Relaxed structures from a DFT study of Ga on C's site in SiC (P63mc)

They can include metastable forms and reference structures, such as a clean host or a free molecule. Learned potentials proposed many of the starting structures, and made any amorphous part.

A periodic cell (C47GaSi48, charge +1, net moment 2 μB), relaxed in DD-RSH-CAM:
96
Lattice="0 0 10.0772 9.2335 5.3309 0 0 10.6619 0" pbc="T T T"
Si 0.001 5.326 0
Si 3.092 5.339 0.004
Si 6.161 5.333 0.001
Si 1.541 7.981 0.005
Si 4.605 8.003 0.005
Si 3.075 10.664 0
Si 6.144 10.67 0.005
Si 4.631 13.334 0.004
Si 7.695 13.312 0.005
C 1.594 2.696 1.79
C 7.647 8.025 1.794
C 0.002 10.606 1.794
C 0.001 5.323 1.894
C 3.087 5.336 1.889
C 6.164 5.335 1.895
C 1.54 7.987 1.89
C 4.611 8.001 1.89
C 3.072 10.665 1.894
C 6.149 10.666 1.89
C 4.627 13.332 1.889
C 7.696 13.318 1.89
Si 0.005 1.78 2.166
Si 3.08 1.787 2.497
Si 1.549 4.438 2.497
Si 4.623 4.445 2.515
Si 0 7.1 2.516
Si 3.078 7.108 2.514
Si 6.155 7.118 2.5
Si 1.53 9.767 2.499
Si 4.611 9.776 2.516
Si 7.684 9.768 2.499
Si 6.157 12.438 2.514
Si 7.704 15.098 2.5
Ga 9.228 7.104 4.342
C 4.625 4.447 4.412
C 1.564 4.481 4.406
C -0.001 7.097 4.413
C 3.078 7.11 4.405
C 6.108 7.111 4.409
C 1.562 9.73 4.408
C 4.608 9.777 4.412
C 7.668 9.813 4.408
C 3.125 12.439 4.406
C 6.158 12.435 4.405
C 7.675 15.061 4.41
Si 0 5.329 5.042
Si 6.158 5.331 5.043
Si 3.11 5.359 5.039
Si 1.547 7.953 5.041
Si 4.575 8.01 5.039
Si 3.077 10.661 5.042
Si 6.122 10.689 5.041
Si 4.658 13.339 5.039
Si 7.686 13.284 5.039
Si 1.808 2.819 5.185
Si 7.431 8.148 5.191
Si 0.001 10.357 5.191
C 0.001 5.329 6.923
C 3.088 5.337 6.922
C 6.156 5.33 6.923
C 1.54 7.983 6.925
C 4.606 8.001 6.924
C 3.078 10.662 6.923
C 6.145 10.668 6.924
C 4.629 13.332 6.923
C 7.694 13.314 6.924
C 1.578 2.687 7.003
C 7.653 8.019 7.011
C 0 10.612 7.011
Si 0 3.57 7.568
Si 3.128 3.582 7.592
Si 1.546 6.211 7.563
Si 4.622 6.228 7.563
Si 7.681 6.21 7.569
Si 0.001 8.828 7.596
Si 3.069 8.883 7.563
Si 6.109 8.912 7.596
Si 1.554 11.54 7.568
Si 7.69 11.542 7.563
Si 4.614 11.559 7.563
Si 6.167 14.214 7.563
C 0.003 3.557 9.443
C 3.121 3.578 9.448
C 7.694 6.218 9.445
C 1.544 11.549 9.443
C 1.546 6.209 9.455
C 4.626 6.229 9.455
C 0.003 8.837 9.452
C 3.068 8.886 9.455
C 6.117 8.909 9.452
C 7.692 11.54 9.455
C 4.612 11.56 9.455
C 6.17 14.217 9.455
Si 1.575 2.685 10.015
Si 7.662 8.016 10.016
Si 0.002 10.623 10.017

A periodic cell (C47GaSi48, charge -1), relaxed in DD-RSH-CAM:
96
Lattice="0 0 10.0772 9.2335 5.3309 0 0 10.6619 0" pbc="T T T"
Si 4.631 2.675 0.007
Si 0.001 5.32 0.002
Si 3.094 5.337 0.007
Si 6.166 5.336 0.002
Si 1.538 7.979 0.006
Si 4.605 8.006 0.006
Si 3.069 10.667 0.002
Si 6.141 10.668 0.006
Si 7.698 13.311 0.006
C 1.585 2.691 1.801
C 7.647 8.023 1.798
C 0 10.607 1.798
C 0 5.32 1.893
C 3.088 5.336 1.889
C 6.165 5.335 1.894
C 1.54 7.983 1.888
C 4.606 8.002 1.888
C 3.069 10.666 1.893
C 6.145 10.668 1.888
C 4.627 13.332 1.889
C 7.695 13.315 1.888
Si 9.23 7.106 2.243
Si 3.077 1.789 2.516
Si 1.55 4.435 2.516
Si 4.624 4.446 2.522
Si -0.001 7.097 2.522
Si 3.077 7.106 2.526
Si 6.154 7.121 2.516
Si 1.527 9.764 2.516
Si 4.607 9.777 2.522
Si 7.68 9.767 2.516
Si 6.155 12.439 2.526
Si 7.706 15.096 2.516
Ga 0 1.777 4.415
C 4.63 4.449 4.414
C 1.593 4.515 4.41
C 0 7.092 4.414
C 3.08 7.106 4.412
C 6.066 7.12 4.41
C 1.578 9.683 4.411
C 4.604 9.781 4.414
C 7.636 9.85 4.41
C 3.17 12.447 4.41
C 6.156 12.44 4.412
C 7.661 15.02 4.411
Si 0 5.315 5.028
Si 6.172 5.339 5.027
Si 3.112 5.362 5.034
Si 1.552 7.947 5.034
Si 4.574 8.01 5.033
Si 3.065 10.668 5.028
Si 6.121 10.696 5.033
Si 4.663 13.34 5.034
Si 7.685 13.283 5.033
Si 1.756 2.789 5.133
Si 7.482 8.124 5.132
Si 0.006 10.412 5.131
C 0.001 5.325 6.919
C 3.094 5.339 6.926
C 6.161 5.333 6.919
C 1.541 7.977 6.926
C 4.603 8.005 6.926
C 3.074 10.664 6.919
C 6.141 10.671 6.926
C 4.634 13.336 6.926
C 7.696 13.309 6.926
C 1.594 2.696 7.007
C 7.642 8.027 7.007
C 0.002 10.599 7.006
Si 7.696 6.219 7.55
Si 0.002 3.555 7.551
Si 3.119 3.576 7.586
Si 1.547 6.207 7.557
Si 4.626 6.23 7.557
Si 0.003 8.839 7.585
Si 3.066 8.885 7.557
Si 6.118 8.908 7.586
Si 1.542 11.55 7.551
Si 7.69 11.538 7.557
Si 4.611 11.562 7.557
Si 6.171 14.216 7.557
C 0.002 3.556 9.44
C 7.695 6.219 9.44
C 1.543 11.55 9.44
C 3.123 3.579 9.453
C 1.547 6.206 9.454
C 4.628 6.231 9.454
C 0.003 8.835 9.451
C 3.066 8.887 9.454
C 6.114 8.911 9.452
C 7.692 11.537 9.454
C 4.61 11.562 9.454
C 6.172 14.218 9.454
Si 1.571 2.683 10.027
Si 7.664 8.014 10.026
Si 0.001 10.625 10.026

A periodic cell (C47GaSi48, charge +5), relaxed in DD-RSH-CAM:
96
Lattice="0 0 10.0772 9.2335 5.3309 0 0 10.6619 0" pbc="T T T"
C 1.547 2.668 1.896
C 4.617 2.666 1.867
C 3.079 5.328 1.867
C 6.15 5.324 1.882
C 1.536 7.992 1.867
C 4.616 7.997 1.867
C 7.683 7.998 1.899
C -0.001 10.646 1.898
C 3.082 10.658 1.881
C 6.152 10.658 1.866
C 9.232 10.664 1.882
C 7.696 13.322 1.868
Si 9.231 7.104 2.216
Si 4.609 4.437 2.495
Si 1.542 4.467 2.477
Si 3.076 7.106 2.477
Si 6.126 7.094 2.478
Si 1.56 9.753 2.477
Si 4.621 9.767 2.495
Si 7.687 9.797 2.477
Si 3.102 12.427 2.476
Si 6.154 12.435 2.477
Si 9.232 12.442 2.495
Si 7.671 15.082 2.478
C 4.617 4.441 4.399
C 1.548 4.497 4.378
C 3.075 7.11 4.375
C 6.099 7.085 4.38
C 1.584 9.736 4.378
C 4.615 9.771 4.399
C 7.686 9.828 4.378
C 3.13 12.417 4.377
C 6.157 12.431 4.375
C 9.232 12.435 4.399
C 7.65 15.062 4.38
Si 0 5.349 5.042
Si 6.139 5.318 5.043
Si 3.123 5.377 5.027
Si 1.555 7.932 5.03
Si 4.55 8.01 5.027
Si 3.096 10.65 5.041
Si 6.109 10.706 5.03
Si 4.68 13.339 5.028
Si 7.675 13.259 5.028
Si 1.966 2.91 5.078
Si 7.276 8.235 5.072
Si 0 10.176 5.073
Ga 0.002 1.775 5.7
C 0 0.024 6.903
C 1.516 2.65 6.901
C 0 5.349 6.914
C 3.076 5.333 6.906
C 6.138 5.318 6.915
C 1.542 7.996 6.909
C 4.615 7.989 6.906
C 7.717 7.98 6.903
C 3.096 10.649 6.913
C 6.158 10.661 6.908
C 4.619 13.321 6.907
C 7.69 13.325 6.907
Si 0 3.645 7.611
Si 3.147 3.591 7.575
Si 1.546 6.223 7.562
Si 4.61 6.22 7.562
Si 7.615 6.17 7.612
Si 0 8.81 7.573
Si 3.081 8.874 7.561
Si 6.094 8.917 7.573
Si 1.62 11.501 7.611
Si 4.626 11.55 7.561
Si 7.688 11.553 7.561
Si 6.155 14.205 7.562
C 3.078 3.552 9.442
C 1.539 6.218 9.44
C 4.617 6.217 9.441
C 0.001 8.883 9.441
C 3.079 8.883 9.44
C 6.156 8.882 9.441
C 4.618 11.548 9.44
C 7.696 11.549 9.44
C 6.157 14.214 9.441
C 0 3.555 9.46
C 7.693 6.215 9.46
C 1.543 11.547 9.46
Si 1.55 2.67 10.042
Si 7.682 8 10.043
Si 0 10.646 10.043
Si 3.077 5.341 10.062
Si 6.136 5.317 10.074
Si 0 5.351 10.073
Si 1.549 7.989 10.062
Si 4.607 7.988 10.063
Si 3.098 10.648 10.073
Si 6.156 10.67 10.062
Si 4.627 13.319 10.062
Si 7.685 13.32 10.063

A periodic cell (C47GaSi48, charge +1), relaxed in DD-RSH-CAM:
96
Lattice="0 0 10.0772 9.2335 5.3309 0 0 10.6619 0" pbc="T T T"
Si 0.004 5.325 0
Si 3.096 5.342 0.006
Si 6.159 5.331 0.003
Si 1.543 7.985 0.006
Si 4.607 8.004 0.003
Si 6.149 10.668 0.006
Si 4.637 13.336 0.007
Si 7.698 13.312 0.003
C 1.597 2.698 1.788
C 7.647 8.014 1.793
C 9.226 15.936 1.789
C 0.003 5.321 1.894
C 3.09 5.343 1.89
C 6.16 5.332 1.894
C 1.537 7.995 1.895
C 4.611 8.003 1.887
C 3.071 10.668 1.893
C 6.155 10.657 1.894
C 4.634 13.329 1.89
C 7.697 13.315 1.886
Si 0.009 1.775 2.165
Si 3.086 1.792 2.503
Si 1.557 4.443 2.504
Si 4.62 4.443 2.517
Si 3.077 7.117 2.514
Si 6.15 7.113 2.497
Si 7.695 9.749 2.492
Si 1.519 9.783 2.492
Si 4.609 9.775 2.515
Si 6.162 12.43 2.514
Si 9.232 12.43 2.515
Si 7.696 15.092 2.497
Ga 0.085 1.815 4.336
C 4.614 4.441 4.412
C 1.598 4.527 4.406
C 6.069 7.09 4.406
C 3.063 7.151 4.405
C 7.72 9.708 4.408
C 1.495 9.827 4.407
C 4.599 9.776 4.412
C 6.176 12.397 4.405
C 9.226 12.423 4.413
C 3.167 12.451 4.406
C 7.628 15.024 4.404
Si 0.024 5.313 5.042
Si 6.129 5.312 5.043
Si 3.104 5.383 5.038
Si 1.516 7.985 5.043
Si 4.558 8.018 5.043
Si 6.131 10.649 5.044
Si 3.069 10.693 5.042
Si 4.668 13.325 5.038
Si 7.679 13.261 5.042
Si 1.804 2.832 5.168
Si 7.394 8.047 5.209
Si 9.115 15.708 5.2
C 0.005 5.328 6.922
C 3.094 5.348 6.923
C 6.153 5.328 6.924
C 1.538 7.994 6.922
C 4.608 8.005 6.926
C 3.077 10.667 6.921
C 6.154 10.66 6.923
C 4.639 13.331 6.923
C 7.697 13.312 6.925
C 1.604 2.704 7.018
C 7.663 8.002 7.01
C 9.222 15.958 7.007
Si 0.019 3.566 7.564
Si 3.134 3.586 7.593
Si 1.55 6.214 7.561
Si 4.621 6.231 7.565
Si 7.673 6.204 7.584
Si 0.001 8.832 7.595
Si 3.07 8.891 7.563
Si 6.113 8.91 7.597
Si 7.697 11.538 7.564
Si 1.557 11.559 7.56
Si 4.618 11.56 7.561
Si 6.168 14.211 7.565
C 0.005 3.556 9.442
C 7.691 6.215 9.45
C 0.004 8.842 9.448
C 1.544 11.552 9.44
C 3.134 3.585 9.453
C 1.548 6.213 9.456
C 4.629 6.233 9.455
C 3.07 8.889 9.454
C 6.124 8.907 9.45
C 7.695 11.539 9.454
C 4.617 11.559 9.455
C 6.174 14.217 9.455
Si 1.584 2.691 10.014
Si 7.667 8.012 10.016
Si 0.001 10.626 10.014
Si 3.075 10.667 10.076

A periodic cell (C47GaSi48, charge +2, net moment 1 μB), relaxed in DD-RSH-CAM:
96
Lattice="0 0 10.0772 9.2335 5.3309 0 0 10.6619 0" pbc="T T T"
Si 6.159 5.326 0.001
Si 1.546 7.98 0.005
Si 4.608 7.997 0.003
Si 6.151 10.666 0.004
Si 7.697 13.308 0.004
C 1.615 2.704 1.771
C 7.66 8.014 1.8
C 0.003 10.614 1.801
C 0.006 5.32 1.891
C 3.095 5.339 1.883
C 6.165 5.33 1.894
C 1.543 7.991 1.893
C 4.619 7.999 1.887
C 3.077 10.663 1.89
C 6.158 10.657 1.892
C 4.637 13.328 1.883
C 7.702 13.317 1.888
Si 0.04 1.795 2.13
Si 3.094 1.786 2.481
Si 1.56 4.444 2.482
Si 4.625 4.441 2.508
Si 0.003 7.098 2.511
Si 3.083 7.112 2.505
Si 6.158 7.109 2.491
Si 1.53 9.775 2.489
Si 4.615 9.772 2.51
Si 7.697 9.755 2.488
Si 6.165 12.43 2.505
Si 7.702 15.094 2.493
Ga 0.033 1.775 4.312
C 4.617 4.437 4.407
C 1.573 4.491 4.394
C 3.068 7.131 4.399
C 6.102 7.088 4.404
C 7.715 9.727 4.405
C 1.515 9.803 4.405
C 4.603 9.769 4.409
C 3.131 12.436 4.393
C 6.168 12.404 4.399
C 9.228 12.421 4.41
C 7.651 15.046 4.405
Si 0.013 5.32 5.046
Si 6.136 5.311 5.047
Si 3.108 5.37 5.035
Si 1.524 7.966 5.045
Si 4.563 8.01 5.043
Si 3.075 10.669 5.046
Si 6.123 10.657 5.045
Si 4.666 13.325 5.035
Si 7.681 13.263 5.042
Si 1.847 2.846 5.169
Si 7.373 8.101 5.23
Si 9.16 15.659 5.229
C 0.003 5.325 6.92
C 3.088 5.337 6.915
C 6.153 5.322 6.923
C 1.538 7.986 6.923
C 4.608 7.996 6.923
C 3.079 10.657 6.92
C 6.152 10.655 6.922
C 4.632 13.323 6.915
C 7.695 13.308 6.923
C 1.572 2.679 6.98
C 7.66 8 7.016
C 9.225 15.945 7.02
Si 0.006 3.569 7.564
Si 3.135 3.58 7.579
Si 1.548 6.209 7.562
Si 4.621 6.222 7.564
Si 7.67 6.196 7.586
Si 0 8.818 7.606
Si 3.071 8.88 7.564
Si 6.105 8.907 7.604
Si 1.559 11.536 7.563
Si 7.693 11.536 7.564
Si 4.617 11.552 7.561
Si 6.167 14.206 7.564
C 0.008 3.552 9.438
C 3.127 3.576 9.434
C 1.547 11.548 9.437
C 1.549 6.209 9.452
C 4.629 6.226 9.452
C 7.693 6.211 9.451
C 0.005 8.837 9.457
C 3.073 8.883 9.453
C 6.125 8.902 9.455
C 7.696 11.536 9.453
C 4.618 11.553 9.452
C 6.174 14.212 9.452
Si 1.587 2.687 9.998
Si 7.669 8.008 10.013
Si 0.003 10.623 10.013
Si 0.005 5.324 10.072
Si 3.095 5.338 10.073
Si 3.079 10.66 10.072
Si 4.638 13.329 10.074

A periodic cell (C47GaSi48, net moment 1 μB), relaxed in HSE06:
96
Lattice="0 0 10.0772 9.2335 5.3309 0 0 10.6619 0" pbc="T T T"
Si 4.631 2.674 0.005
Si 0.001 5.323 0
Si 3.094 5.341 0.005
Si 6.162 5.334 0.001
Si 1.539 7.984 0.003
Si 4.605 8.005 0.003
Si 3.07 10.667 0
Si 6.143 10.669 0.004
Si 7.694 13.312 0.002
C 1.588 2.694 1.794
C 7.649 8.017 1.8
C 9.229 15.936 1.795
C -0.001 5.321 1.892
C 3.087 5.34 1.887
C 6.162 5.333 1.892
C 1.536 7.987 1.889
C 4.608 8.002 1.886
C 3.068 10.666 1.893
C 6.149 10.661 1.889
C 4.628 13.33 1.888
C 7.693 13.312 1.885
Si 0.005 1.772 2.212
Si 3.081 1.789 2.508
Si 1.552 4.439 2.508
Si 4.622 4.444 2.517
Si 3.076 7.111 2.518
Si 6.15 7.116 2.506
Si 1.523 9.771 2.503
Si 4.607 9.776 2.518
Si 7.687 9.759 2.506
Si 6.156 12.432 2.518
Si 9.231 12.428 2.518
Si 7.7 15.092 2.503
Ga 0.033 1.806 4.378
C 4.622 4.445 4.411
C 1.59 4.515 4.408
C 3.068 7.125 4.407
C 6.057 7.105 4.407
C 1.536 9.75 4.408
C 4.602 9.778 4.413
C 7.671 9.783 4.411
C 3.175 12.448 4.408
C 6.166 12.422 4.407
C 9.229 12.423 4.412
C 7.648 15.031 4.406
Si 0.007 5.313 5.034
Si 6.146 5.328 5.035
Si 3.103 5.368 5.035
Si 1.533 7.966 5.037
Si 4.563 8.012 5.039
Si 3.069 10.678 5.033
Si 6.132 10.67 5.037
Si 4.668 13.333 5.035
Si 7.684 13.274 5.037
Si 1.782 2.797 5.146
Si 7.442 8.068 5.166
Si 9.181 15.732 5.157
C 0.001 5.325 6.92
C 3.092 5.345 6.924
C 6.157 5.33 6.921
C 1.536 7.987 6.923
C 4.602 8.006 6.926
C 3.073 10.665 6.918
C 6.144 10.666 6.924
C 4.635 13.333 6.924
C 7.695 13.311 6.924
C 1.6 2.699 7.009
C 7.648 8.015 7.008
C 9.228 15.949 6.995
Si 1.548 0.895 7.555
Si 0.008 3.559 7.556
Si 3.124 3.582 7.588
Si 1.545 6.211 7.558
Si 4.622 6.231 7.559
Si 7.682 6.214 7.565
Si 3.065 8.888 7.56
Si 6.115 8.908 7.59
Si 7.69 11.537 7.558
Si 4.611 11.56 7.558
Si 6.167 14.214 7.561
Si 9.232 14.168 7.588
C 1.541 0.889 9.438
C 0.002 3.557 9.44
C 7.692 6.217 9.443
C 0 8.841 9.448
C 3.125 3.583 9.451
C 1.544 6.21 9.453
C 4.627 6.232 9.453
C 3.066 8.888 9.454
C 6.119 8.908 9.451
C 7.691 11.539 9.452
C 4.609 11.561 9.453
C 6.169 14.218 9.454
Si 1.575 2.687 10.02
Si 7.667 8.014 10.023
Si 0.001 10.627 10.021

A periodic cell (C47GaSi48, net moment 1 μB), relaxed in DD-RSH-CAM:
96
Lattice="0 0 10.0772 9.2335 5.3309 0 0 10.6619 0" pbc="T T T"
Si 4.631 2.674 0.005
Si 0.001 5.323 0
Si 3.094 5.341 0.005
Si 6.162 5.334 0
Si 1.539 7.983 0.003
Si 4.605 8.006 0.003
Si 3.07 10.667 0
Si 6.142 10.669 0.004
Si 7.694 13.312 0.002
C 1.589 2.695 1.793
C 7.647 8.018 1.798
C 9.229 15.934 1.794
C -0.001 5.321 1.892
C 3.088 5.339 1.887
C 6.162 5.333 1.892
C 1.537 7.987 1.889
C 4.607 8.002 1.886
C 3.068 10.666 1.893
C 6.148 10.661 1.889
C 4.628 13.33 1.888
C 7.693 13.312 1.885
Si 0.004 1.772 2.204
Si 3.081 1.789 2.508
Si 1.552 4.439 2.508
Si 4.622 4.444 2.517
Si 3.077 7.111 2.518
Si 6.15 7.116 2.506
Si 1.523 9.77 2.503
Si 4.607 9.776 2.518
Si 7.687 9.759 2.506
Si 6.156 12.432 2.518
Si 9.231 12.428 2.518
Si 7.7 15.091 2.502
Ga 0.03 1.803 4.379
C 4.622 4.446 4.411
C 1.589 4.516 4.407
C 3.069 7.124 4.407
C 6.057 7.105 4.407
C 1.539 9.746 4.408
C 4.602 9.778 4.413
C 7.67 9.787 4.41
C 3.175 12.447 4.408
C 6.165 12.423 4.407
C 9.229 12.424 4.412
C 7.648 15.03 4.405
Si 0.006 5.314 5.034
Si 6.147 5.329 5.035
Si 3.104 5.368 5.035
Si 1.534 7.964 5.037
Si 4.563 8.012 5.038
Si 3.069 10.677 5.033
Si 6.131 10.672 5.037
Si 4.668 13.334 5.035
Si 7.683 13.275 5.036
Si 1.787 2.801 5.15
Si 7.437 8.076 5.168
Si 9.184 15.724 5.159
C 0.001 5.325 6.92
C 3.092 5.345 6.924
C 6.157 5.33 6.921
C 1.536 7.987 6.923
C 4.602 8.006 6.926
C 3.073 10.664 6.919
C 6.144 10.666 6.924
C 4.634 13.333 6.924
C 7.694 13.311 6.923
C 1.599 2.699 7.011
C 7.648 8.016 7.01
C 9.229 15.947 6.998
Si 1.548 0.894 7.555
Si 0.008 3.56 7.557
Si 3.124 3.582 7.588
Si 1.545 6.211 7.558
Si 4.622 6.231 7.559
Si 7.682 6.214 7.564
Si 3.065 8.887 7.56
Si 6.114 8.908 7.59
Si 7.69 11.537 7.558
Si 4.611 11.56 7.558
Si 6.167 14.214 7.561
Si 9.231 14.166 7.588
C 1.541 0.889 9.439
C 0.002 3.557 9.44
C 7.692 6.217 9.443
C 0 8.84 9.448
C 3.126 3.583 9.451
C 1.544 6.21 9.454
C 4.627 6.232 9.453
C 3.066 8.888 9.454
C 6.118 8.909 9.451
C 7.69 11.538 9.453
C 4.609 11.561 9.453
C 6.169 14.218 9.454
Si 1.576 2.687 10.019
Si 7.666 8.014 10.022
Si 0.001 10.626 10.02
